Relaxed surfaces of LiTi6N7 (R-3)

Miller indices refer to the conventional cell with roughly a = 7.9 Å, c = 7.3 Å. A slab's termination, or an adsorbate's site, needn't be the most stable one. Unless it was free, the lattice is the bulk crystal's, which may come from another functional.

A (12-32) slab (5 Li, 35 N and 30 Ti atoms), relaxed in r2SCAN:
70
Lattice="6.6517 0 0 -1.3413 9.3206 0 0 0 23.2241" pbc="T T F"
Li 5.288 2.653 7.323
N 0.658 8.656 7.3
N 4.637 0.582 7.417
N 0.735 1.968 7.387
N 3.234 3.362 7.43
N -0.679 4.748 7.413
N 1.968 5.979 7.372
N 4.631 7.316 7.373
Ti 6.639 0.014 7.534
Ti 2.666 1.281 7.526
Ti 1.294 3.964 7.52
Ti 3.998 5.305 7.475
Ti -0.014 6.69 7.546
Ti 2.633 7.971 7.541
N 3.975 5.325 9.428
N 6.617 0.004 9.489
Ti 4.627 0.717 9.533
N 2.644 1.351 9.466
Ti 0.607 1.992 9.475
N 5.299 2.642 9.549
Ti 3.362 3.334 9.544
N 1.311 3.982 9.492
N -0.017 6.627 9.506
Ti 4.693 7.315 9.54
N 2.664 7.966 9.472
Li 0.645 8.663 9.532
Ti 5.932 4.588 9.552
Ti 1.953 5.983 9.552
Ti 2.647 7.949 11.536
Ti -0.003 0.05 11.578
N 4.64 0.658 11.612
Ti 2.63 1.265 11.646
N 0.66 2.005 11.593
N 3.317 3.293 11.604
Ti 1.349 3.946 11.619
N -0.662 4.644 11.6
Li 3.969 5.318 11.612
N 1.949 5.992 11.624
Ti -0.063 6.691 11.605
N 4.621 7.343 11.62
N 0.627 8.631 11.632
Ti 5.291 2.687 11.688
Ti 4.653 0.599 13.691
N 2.663 1.312 13.735
Li 0.641 1.973 13.692
Ti 3.245 3.322 13.684
N 1.304 4.009 13.718
Ti -0.666 4.654 13.672
Ti 2.006 6.048 13.672
N -0.025 6.655 13.732
Ti 4.576 7.303 13.68
N 2.639 7.994 13.675
Ti 0.68 8.645 13.75
N 5.274 2.671 13.752
N 3.963 5.311 13.797
N 5.295 9.285 13.758
Ti 6.614 0.034 15.698
Ti 2.64 1.302 15.69
Ti 5.305 2.666 15.683
Ti 1.3 3.946 15.679
Ti 3.94 5.331 15.749
Ti -0.007 6.672 15.704
N 4.643 0.734 15.807
N 1.965 5.888 15.811
N 4.705 7.275 15.795
N 0.552 8.669 15.837
N 0.628 1.981 15.924
N 3.308 3.321 15.851
N 5.97 4.658 15.852
Li 2.65 7.983 15.901
